Relaxed surfaces of Rh3Pd4As10P4 (P21/c)

Miller indices refer to the conventional cell with roughly a = 20.4 Å, b = 5.9 Å, c = 5.9 Å, beta = 93.3°. A slab's termination, or an adsorbate's site, needn't be the most stable one. Unless it was free, the lattice is the bulk crystal's, which may come from another functional.

A (100) slab (20 As, 8 P, 8 Pd and 6 Rh atoms), relaxed in r2SCAN with the first 20 atoms held:
42
Lattice="5.9377 0 0 0 5.9381 0 0 0 33.1732" pbc="T T F"
As 1.067 3.716 5.95
As 4.036 5.191 5.95
Pd 4.8 2.986 6.773
Pd 1.831 5.921 6.773
As 5.434 0.623 7.336
As 2.465 2.346 7.336
As 5.508 3.692 9.036
As 2.539 5.215 9.036
Rh 4.77 0 9.65
Rh 1.801 2.969 9.65
As 1.094 0.702 10.334
As 4.062 2.267 10.334
As 1.128 3.641 11.899
As 4.097 5.267 11.899
Pd 4.771 2.975 12.667
Pd 1.802 5.932 12.667
As 5.443 0.669 13.379
As 2.475 2.3 13.379
As 5.486 3.666 14.968
As 2.517 5.241 14.968
Pd 1.814 2.987 15.721
Pd 4.783 5.92 15.721
As 1.155 0.673 16.374
As 4.123 2.296 16.374
P 1.253 3.664 18.023
P 4.222 5.243 18.023
Rh 4.903 2.976 18.663
Rh 1.934 5.931 18.663
P 5.641 0.739 18.999
P 2.672 2.23 18.999
P 5.665 3.721 20.728
P 2.696 5.186 20.728
Rh 3.445 2.97 21.069
Rh 0.476 5.937 21.069
P 4.139 0.683 21.676
P 1.17 2.286 21.676
As 3.996 3.604 23.428
As 1.027 5.303 23.428
Pd 3.377 0.046 23.827
Pd 0.408 2.923 23.827
As 5.501 0.777 24.721
As 2.532 2.192 24.721

A (100) slab with H added as an adsorbate (40 As, 1 H, 16 P, 16 Pd and 12 Rh atoms), relaxed in r2SCAN with the first 44 atoms held:
85
Lattice="5.9377 5.9381 0 -5.9377 5.9381 0 0 0 33.1732" pbc="T T F"
As -0.409 0.776 5.964
As -0.409 6.714 5.964
As -3.378 8.131 5.964
As 2.56 8.131 5.964
Pd 0.436 2.923 6.859
Pd -2.533 5.984 6.859
Pd 3.405 5.984 6.859
Pd 0.436 8.861 6.859
As -1.914 3.605 7.257
As -4.883 5.302 7.257
As 1.055 5.302 7.257
As -1.914 9.543 7.257
P 1.198 2.283 9.008
P -1.771 6.624 9.008
P 4.167 6.624 9.008
P 1.198 8.221 9.008
Rh -2.469 2.961 9.614
Rh -5.438 5.946 9.614
Rh 0.5 5.946 9.614
Rh -2.469 8.899 9.614
P -0.241 3.714 9.96
P -3.21 5.193 9.96
P 2.728 5.193 9.96
P -0.241 9.652 9.96
P -0.292 0.745 11.665
P -0.292 6.683 11.665
P -3.261 8.163 11.665
P 2.677 8.163 11.665
Rh -1.033 2.977 12.011
Rh -4.002 5.93 12.011
Rh 1.935 5.93 12.011
Rh -1.033 8.915 12.011
P 1.256 3.663 12.646
P -1.712 5.244 12.646
P 4.225 5.244 12.646
P 1.256 9.601 12.646
As -1.812 2.296 14.294
As -4.781 6.611 14.294
As 1.157 6.611 14.294
As -1.812 8.234 14.294
Pd 1.816 2.984 14.951
Pd -1.153 5.923 14.951
Pd 4.785 5.923 14.951
Pd 1.816 8.922 14.951
As -0.451 3.668 15.704
As -3.421 5.24 15.703
As 2.515 5.24 15.706
As -0.453 9.605 15.707
As -0.491 0.683 17.282
As -0.494 6.617 17.295
As -3.458 8.231 17.288
As 2.478 8.229 17.288
Pd -1.168 2.982 18.003
Pd -4.136 5.932 17.997
Pd 1.8 5.931 18.003
Pd -1.167 8.918 18.007
As 1.125 3.645 18.748
As 4.095 5.271 18.745
As 1.126 9.583 18.747
As -1.842 5.267 18.767
As -1.891 2.266 20.327
As -4.862 6.674 20.308
As 1.083 6.656 20.33
As -1.888 8.199 20.341
Rh 1.797 2.973 21.013
Rh -1.173 5.949 21.048
Rh 4.766 5.96 20.999
Rh 1.795 8.912 21.012
As -0.431 3.692 21.624
As -3.416 5.243 21.592
As 2.539 5.231 21.627
As -0.437 9.646 21.617
As -0.533 0.644 23.301
As -0.477 6.667 23.297
As -3.505 8.312 23.337
As 2.429 8.291 23.319
Pd -1.159 2.96 23.913
Pd 1.81 5.945 23.897
Pd -4.165 5.951 23.894
Pd -1.168 8.977 23.894
As -1.917 5.229 24.584
As 1.031 3.73 24.719
As 4.003 5.233 24.734
As 1.037 9.675 24.727
H -1.639 5.566 26.039

A (100) slab with H added as an adsorbate (40 As, 1 H, 16 P, 16 Pd and 12 Rh atoms), relaxed in r2SCAN with the first 40 atoms held:
85
Lattice="5.9377 5.9381 0 -5.9377 5.9381 0 0 0 33.1732" pbc="T T F"
As 1.067 3.716 5.95
As -1.902 5.191 5.95
As 4.036 5.191 5.95
As 1.067 9.654 5.95
Pd -1.138 2.986 6.773
Pd -4.106 5.921 6.773
Pd 1.831 5.921 6.773
Pd -1.138 8.924 6.773
As -0.504 0.623 7.336
As -0.504 6.561 7.336
As -3.473 8.284 7.336
As 2.465 8.284 7.336
As -0.43 3.692 9.036
As -3.398 5.215 9.036
As 2.539 5.215 9.036
As -0.43 9.63 9.036
Rh 1.801 2.969 9.65
Rh -1.167 5.938 9.65
Rh 4.77 5.938 9.65
Rh 1.801 8.907 9.65
As -1.875 2.267 10.334
As -4.844 6.641 10.334
As 1.094 6.641 10.334
As -1.875 8.205 10.334
As 1.128 3.641 11.899
As -1.841 5.267 11.899
As 4.097 5.267 11.899
As 1.128 9.579 11.899
Pd -1.166 2.975 12.667
Pd -4.135 5.932 12.667
Pd 1.802 5.932 12.667
Pd -1.166 8.914 12.667
As -0.494 0.669 13.379
As -0.494 6.607 13.379
As -3.463 8.238 13.379
As 2.475 8.238 13.379
As -0.451 3.666 14.968
As -3.42 5.241 14.968
As 2.517 5.241 14.968
As -0.451 9.604 14.968
Pd 1.816 2.987 15.722
Pd -1.153 5.922 15.723
Pd 4.784 5.919 15.721
Pd 1.814 8.925 15.72
As -1.814 2.293 16.369
As -4.781 6.613 16.372
As 1.156 6.612 16.374
As -1.813 8.235 16.378
P 1.254 3.664 18.021
P -1.717 5.245 18.02
P 4.218 5.242 18.022
P 1.249 9.602 18.021
Rh -1.038 2.978 18.655
Rh -4.005 5.933 18.661
Rh 1.934 5.932 18.664
Rh -1.044 8.911 18.678
P -0.299 0.738 18.997
P -0.299 6.676 19.007
P -3.273 8.166 19.012
P 2.67 8.168 18.993
P -0.266 3.732 20.704
P -3.233 5.189 20.723
P 2.704 5.194 20.731
P -0.258 9.657 20.722
Rh -2.48 2.974 21.058
Rh -5.45 5.941 21.065
Rh 0.489 5.941 21.074
Rh -2.49 8.907 21.097
P 1.164 2.295 21.638
P -1.786 6.619 21.68
P 4.151 6.635 21.666
P 1.184 8.219 21.678
As -1.884 3.581 23.399
As -4.845 5.276 23.416
As 1.087 5.304 23.445
As -1.826 9.618 23.411
Pd 3.439 6.011 23.846
Pd 0.47 8.852 23.848
Pd 0.432 2.927 23.869
Pd -2.483 5.929 23.87
As -3.302 8.141 24.584
As -0.354 0.767 24.75
As 2.599 8.139 24.749
As -0.354 6.699 24.761
H -3.065 8.467 26.049

A (100) slab with S added as an adsorbate (40 As, 16 P, 16 Pd, 12 Rh and 1 S atoms), relaxed in r2SCAN with the first 40 atoms held:
85
Lattice="5.9377 5.9381 0 -5.9377 5.9381 0 0 0 33.1732" pbc="T T F"
As 1.067 3.716 5.95
As -1.902 5.191 5.95
As 4.036 5.191 5.95
As 1.067 9.654 5.95
Pd -1.138 2.986 6.773
Pd -4.106 5.921 6.773
Pd 1.831 5.921 6.773
Pd -1.138 8.924 6.773
As -0.504 0.623 7.336
As -0.504 6.561 7.336
As -3.473 8.284 7.336
As 2.465 8.284 7.336
As -0.43 3.692 9.036
As -3.398 5.215 9.036
As 2.539 5.215 9.036
As -0.43 9.63 9.036
Rh 1.801 2.969 9.65
Rh -1.167 5.938 9.65
Rh 4.77 5.938 9.65
Rh 1.801 8.907 9.65
As -1.875 2.267 10.334
As -4.844 6.641 10.334
As 1.094 6.641 10.334
As -1.875 8.205 10.334
As 1.128 3.641 11.899
As -1.841 5.267 11.899
As 4.097 5.267 11.899
As 1.128 9.579 11.899
Pd -1.166 2.975 12.667
Pd -4.135 5.932 12.667
Pd 1.802 5.932 12.667
Pd -1.166 8.914 12.667
As -0.494 0.669 13.379
As -0.494 6.607 13.379
As -3.463 8.238 13.379
As 2.475 8.238 13.379
As -0.451 3.666 14.968
As -3.42 5.241 14.968
As 2.517 5.241 14.968
As -0.451 9.604 14.968
Pd 1.818 2.986 15.723
Pd -1.153 5.923 15.721
Pd 4.785 5.921 15.718
Pd 1.814 8.923 15.718
As -1.814 2.294 16.37
As -4.781 6.613 16.374
As 1.157 6.611 16.377
As -1.811 8.235 16.38
P 1.257 3.664 18.03
P -1.716 5.249 18.022
P 4.222 5.243 18.021
P 1.253 9.603 18.018
Rh -1.04 2.984 18.652
Rh -3.998 5.935 18.658
Rh 1.936 5.932 18.662
Rh -1.035 8.911 18.671
P -0.297 0.744 18.99
P -0.293 6.677 19.006
P -3.264 8.166 19.018
P 2.674 8.17 18.994
P -0.261 3.725 20.704
P -3.234 5.194 20.729
P 2.705 5.188 20.733
P -0.257 9.655 20.725
Rh -5.452 5.943 21.046
Rh -2.48 2.982 21.059
Rh 0.487 5.939 21.075
Rh -2.481 8.899 21.088
P 1.135 2.283 21.676
P -1.79 6.617 21.699
P 4.157 6.642 21.651
P 1.188 8.223 21.675
As -1.874 3.583 23.409
As -4.854 5.276 23.386
As 1.076 5.311 23.445
As -1.843 9.655 23.397
Pd 3.424 6.036 23.809
Pd 0.454 8.854 23.827
Pd 0.48 2.942 23.89
Pd -2.499 5.921 23.894
As -3.28 8.16 24.616
As -0.376 0.762 24.692
As 2.582 8.155 24.743
As -0.37 6.707 24.759
S 1.593 3.157 26.21

A (100) slab with S added as an adsorbate (40 As, 16 P, 16 Pd, 12 Rh and 1 S atoms), relaxed in r2SCAN with the first 44 atoms held:
85
Lattice="5.9377 5.9381 0 -5.9377 5.9381 0 0 0 33.1732" pbc="T T F"
As -0.409 0.776 5.964
As -0.409 6.714 5.964
As -3.378 8.131 5.964
As 2.56 8.131 5.964
Pd 0.436 2.923 6.859
Pd -2.533 5.984 6.859
Pd 3.405 5.984 6.859
Pd 0.436 8.861 6.859
As -1.914 3.605 7.257
As -4.883 5.302 7.257
As 1.055 5.302 7.257
As -1.914 9.543 7.257
P 1.198 2.283 9.008
P -1.771 6.624 9.008
P 4.167 6.624 9.008
P 1.198 8.221 9.008
Rh -2.469 2.961 9.614
Rh -5.438 5.946 9.614
Rh 0.5 5.946 9.614
Rh -2.469 8.899 9.614
P -0.241 3.714 9.96
P -3.21 5.193 9.96
P 2.728 5.193 9.96
P -0.241 9.652 9.96
P -0.292 0.745 11.665
P -0.292 6.683 11.665
P -3.261 8.163 11.665
P 2.677 8.163 11.665
Rh -1.033 2.977 12.011
Rh -4.002 5.93 12.011
Rh 1.935 5.93 12.011
Rh -1.033 8.915 12.011
P 1.256 3.663 12.646
P -1.712 5.244 12.646
P 4.225 5.244 12.646
P 1.256 9.601 12.646
As -1.812 2.296 14.294
As -4.781 6.611 14.294
As 1.157 6.611 14.294
As -1.812 8.234 14.294
Pd 1.816 2.984 14.951
Pd -1.153 5.923 14.951
Pd 4.785 5.923 14.951
Pd 1.816 8.922 14.951
As -0.452 3.669 15.703
As -3.421 5.241 15.705
As 2.516 5.241 15.706
As -0.453 9.605 15.708
As -0.491 0.684 17.282
As -0.497 6.617 17.3
As -3.459 8.235 17.288
As 2.479 8.231 17.284
Pd -1.168 2.985 18.003
Pd -4.138 5.937 17.997
Pd 1.799 5.932 18.004
Pd -1.168 8.92 18.01
As 1.123 3.647 18.747
As 1.128 9.588 18.741
As -1.849 5.272 18.775
As 4.098 5.272 18.75
As -1.886 2.269 20.327
As -4.847 6.666 20.314
As 1.082 6.659 20.329
As -1.891 8.193 20.348
Rh 1.796 2.974 21.011
Rh -1.174 5.939 21.042
Rh 4.777 5.967 21.005
Rh 1.798 8.913 20.991
As -0.432 3.696 21.635
As 2.542 5.227 21.611
As -0.429 9.654 21.608
As -3.441 5.241 21.66
As -0.508 0.657 23.313
As -0.461 6.698 23.27
As -3.511 8.346 23.327
As 2.447 8.287 23.292
Pd -1.155 2.961 23.935
Pd 1.819 5.945 23.875
Pd -1.164 8.986 23.889
Pd -4.117 5.984 23.951
As -1.864 5.256 24.591
As 1.042 3.748 24.741
As 4.02 5.245 24.727
As 1.047 9.661 24.669
S -2.804 6.313 26.185
